Relaxed structures: P6/mmm LaZn5(11-21) on Fm-3m TiC(100)

1 cell of LaZn5(11-21) on 5 of TiC(100), with [2-1-1-3] along [01-3]; the film is strained by +3.2% and −2.9% in the plane and −0.2% along its normal. The learned potential PET-MAD placed the film on the substrate, for up to three pairs of terminations. DFT then relaxed up to 6 Å on each side of the interface, with the rest of the substrate held and the rest of the film rigid, and the same atoms of each slab alone.

The interface (30 C, 6 La, 30 Ti and 30 Zn atoms), relaxed in r2SCAN+rVV10:
96
Lattice="3.0589 6.1178 0 -6.1178 3.0589 0 0 0 38.4" pbc="T T F"
C -0.001 0 6.721
C -3.06 3.059 6.721
C -0.001 3.059 6.721
C -3.06 6.118 6.721
C -0.001 6.118 6.721
Ti -1.531 1.53 6.822
Ti -4.59 4.589 6.822
Ti -1.531 4.589 6.822
Ti 1.528 4.589 6.822
Ti -1.531 7.648 6.822
Ti -0.001 0.002 8.911
C -1.531 1.529 8.895
Ti -3.06 3.061 8.911
Ti -0.001 3.061 8.911
C -4.59 4.588 8.895
C -1.531 4.588 8.895
C 1.528 4.588 8.895
Ti -3.06 6.12 8.911
Ti -0.001 6.12 8.911
C -1.531 7.647 8.895
C -3.059 3.058 11.048
C 0 3.058 11.048
C -3.059 6.117 11.048
C 0 6.117 11.048
C 3.059 6.117 11.048
Ti -1.531 1.532 11.056
Ti -4.589 4.591 11.056
Ti -1.531 4.591 11.056
Ti 1.528 4.591 11.056
Ti -1.53 7.65 11.056
Ti -0.002 0 13.197
C -1.53 1.528 13.22
Ti -3.061 3.056 13.2
Ti -0.002 3.055 13.197
C -4.592 4.586 13.226
C -1.531 4.588 13.226
C 1.528 4.585 13.224
Ti -3.061 6.116 13.198
Ti -0.004 6.117 13.196
C -1.532 7.644 13.226
Ti -1.536 1.526 15.337
Ti -4.584 4.579 15.341
Ti -1.541 4.584 15.337
Ti 1.526 4.582 15.324
Ti -1.534 7.644 15.341
C -3.065 3.06 15.401
C -0.003 3.055 15.394
C -3.065 6.111 15.398
C -0.007 6.109 15.389
C -3.059 9.171 15.391
Ti -0.003 3.051 17.422
Ti -0.008 6.108 17.424
Ti -3.059 9.169 17.434
C -1.529 1.526 17.502
Ti -3.06 3.049 17.467
Ti -3.07 6.11 17.453
C -4.606 4.57 17.601
C -1.523 4.583 17.595
C 1.525 4.574 17.608
C -1.529 7.635 17.568
Zn -1.515 1.535 19.471
Zn -1.762 4.875 19.621
Zn -1.381 7.534 19.613
Zn -4.716 4.312 19.674
La 1.545 4.607 20.11
Zn -2.673 3.022 21.044
Zn -0.345 1.69 21.689
Zn -0.178 6.751 21.747
Zn -5.003 2.641 21.952
Zn -0.681 4.205 22.186
La -3.337 5.786 22.198
Zn 1.726 5.756 23.195
Zn -5.475 4.143 24.216
La -2.401 2.529 24.311
Zn 0.637 3.633 24.301
Zn -0.867 5.675 24.284
Zn -2.356 7.746 24.378
Zn -3.407 5.559 25.447
Zn 0.188 2.413 26.581
Zn -4.421 3.428 26.583
Zn -1.316 4.46 26.582
La 1.72 5.47 26.583
Zn -1.339 7.002 26.582
Zn -2.328 2.324 27.718
La -3.336 5.35 28.735
Zn -0.25 1.211 28.848
Zn -0.303 3.745 28.829
Zn -0.265 6.303 28.849
Zn -1.747 8.359 28.828
Zn 1.812 5.2 30.024
La -2.239 2.047 31.123
Zn 0.754 3.107 31.146
Zn -5.217 3.581 31.082
Zn -0.787 5.058 31.083
Zn -2.212 7.216 31.153
Zn -3.21 4.952 31.78

The strained slab of P6/mmm LaZn5(11-21) alone (6 La and 30 Zn atoms), relaxed in r2SCAN+rVV10:
36
Lattice="3.0589 6.1178 0 -6.1178 3.0589 0 0 0 25.6" pbc="T T F"
Zn -4.597 3.859 6.714
Zn -1.492 4.894 6.713
La 1.554 5.876 6.846
Zn 0.038 2.851 6.86
Zn -1.536 7.424 6.861
Zn -2.515 2.789 7.813
Zn -0.444 1.669 9.098
Zn -5.051 2.675 9.078
Zn -0.416 4.219 9.078
La -3.49 5.715 9.112
Zn -0.44 6.768 9.099
Zn 1.641 5.619 10.162
Zn -2.371 7.622 11.349
La -2.425 2.526 11.37
Zn 0.592 3.512 11.351
Zn -5.488 4.038 11.367
Zn -0.881 5.574 11.368
Zn -3.408 5.481 12.487
Zn 0.187 2.334 13.621
Zn -4.422 3.35 13.623
Zn -1.317 4.382 13.622
La 1.719 5.391 13.623
Zn -1.34 6.924 13.622
Zn -2.329 2.246 14.758
La -3.337 5.272 15.775
Zn -0.251 1.133 15.888
Zn -0.304 3.667 15.869
Zn -0.266 6.225 15.889
Zn -1.747 8.281 15.868
Zn 1.811 5.122 17.064
Zn -5.218 3.503 18.122
Zn -0.788 4.98 18.123
La -2.24 1.968 18.163
Zn 0.753 3.029 18.186
Zn -2.213 7.138 18.193
Zn -3.211 4.874 18.82

The interface (30 C, 6 La, 30 Ti and 30 Zn atoms), relaxed in r2SCAN+rVV10:
96
Lattice="3.0589 6.1178 0 -6.1178 3.0589 0 0 0 38.4" pbc="T T F"
C -0.001 0 6.859
C -3.06 3.059 6.859
C -0.001 3.059 6.859
C -3.06 6.118 6.859
C -0.001 6.118 6.859
Ti -1.531 1.53 6.96
Ti -4.59 4.589 6.96
Ti -1.531 4.589 6.96
Ti 1.528 4.589 6.96
Ti -1.531 7.648 6.96
Ti -0.001 0.002 9.049
C -1.531 1.529 9.033
Ti -3.06 3.061 9.049
Ti -0.001 3.061 9.049
C -4.59 4.588 9.033
C -1.531 4.588 9.033
C 1.528 4.588 9.033
Ti -3.06 6.12 9.049
Ti -0.001 6.12 9.049
C -1.531 7.647 9.033
Ti -1.531 1.532 11.194
C -3.059 3.058 11.186
C 0 3.058 11.186
Ti -4.589 4.591 11.194
Ti -1.531 4.591 11.194
Ti 1.528 4.591 11.194
C -3.059 6.117 11.186
C 0 6.117 11.186
C 3.059 6.117 11.186
Ti -1.53 7.65 11.194
Ti -3.06 3.056 13.329
Ti 0.003 3.058 13.333
Ti -3.061 6.12 13.336
Ti -0.001 6.117 13.337
Ti -3.058 9.175 13.337
C -1.529 1.528 13.363
C -4.592 4.59 13.36
C -1.528 4.591 13.366
C 1.529 4.586 13.367
C -1.531 7.648 13.361
Ti -1.529 1.515 15.472
C -3.056 3.056 15.501
C -0.005 3.058 15.528
Ti -4.59 4.585 15.478
Ti -1.523 4.597 15.465
Ti 1.53 4.596 15.481
C -3.055 6.117 15.527
C 0.005 6.112 15.549
C 3.049 6.115 15.548
Ti -1.536 7.644 15.483
Ti -3.044 3.05 17.506
Ti -0.016 3.055 17.552
Ti -3.047 6.117 17.577
Ti 0 6.111 17.627
Ti 3.05 6.108 17.636
C -1.541 1.55 17.738
C -4.593 4.6 17.671
C -1.524 7.642 17.677
C -1.517 4.601 17.755
C 1.521 4.568 17.787
Zn -4.173 4.156 19.589
Zn -1.539 7.688 19.746
Zn -1.904 2.131 19.771
Zn -1.825 4.982 19.938
La 1.324 3.889 20.349
Zn -0.162 0.536 20.563
Zn 0.208 6.649 21.458
La -3.738 3.424 22.447
Zn -2.257 6.622 22.395
Zn -0.777 2.028 22.494
Zn -0.816 4.551 22.482
Zn 2.336 5.588 22.706
Zn 1.313 3.393 23.673
Zn 0.286 1.279 24.798
Zn -1.223 3.323 24.797
Zn -2.727 5.371 24.797
La 0.309 6.38 24.799
Zn -2.75 7.913 24.797
Zn -3.739 3.234 25.929
Zn -0.139 0.078 27.033
Zn -1.637 2.136 27.04
La 1.402 3.111 27.027
Zn -1.673 4.666 27.035
Zn -1.708 7.21 27.039
Zn 0.394 6.129 28.158
Zn -0.619 1.393 29.291
La -3.657 2.986 29.29
Zn -0.557 3.973 29.259
Zn 2.446 4.975 29.259
Zn -2.074 6.002 29.291
Zn -4.64 5.941 30.539
Zn -1.081 2.743 31.485
La 0.469 5.904 31.518
Zn -2.523 7.361 31.483
Zn -5.582 3.785 31.627
Zn -2.602 4.778 31.639

The strained slab of P6/mmm LaZn5(11-21) alone (6 La and 30 Zn atoms), relaxed in r2SCAN+rVV10:
36
Lattice="3.0589 6.1178 0 -6.1178 3.0589 0 0 0 25.6" pbc="T T F"
Zn -3.904 3.756 6.746
Zn -1.808 2.51 7.296
Zn -1.774 7.619 7.296
Zn -0.197 0.633 7.417
La 1.238 3.625 7.45
Zn -1.937 5.151 7.417
Zn 0.261 6.56 8.481
Zn -0.699 1.944 9.679
Zn -0.785 4.48 9.687
Zn 2.346 5.523 9.686
Zn -2.319 6.502 9.679
La -3.777 3.38 9.794
Zn 1.326 3.369 10.822
Zn 0.311 1.246 11.982
Zn -1.198 3.289 11.98
Zn -2.703 5.337 11.981
La 0.334 6.346 11.982
Zn -2.726 7.879 11.981
Zn -3.715 3.2 13.113
Zn -1.613 2.103 14.223
La 1.426 3.077 14.21
Zn -1.649 4.632 14.218
Zn 2.945 6.162 14.217
Zn -1.683 7.176 14.222
Zn 0.418 6.095 15.341
Zn -0.532 3.939 16.442
Zn 2.471 4.941 16.443
Zn -0.594 1.359 16.474
La -3.632 2.952 16.473
Zn -2.05 5.968 16.475
Zn -4.615 5.907 17.723
Zn -1.057 2.709 18.668
La 0.493 5.87 18.702
Zn -2.499 7.327 18.667
Zn -5.557 3.752 18.81
Zn -2.578 4.744 18.822
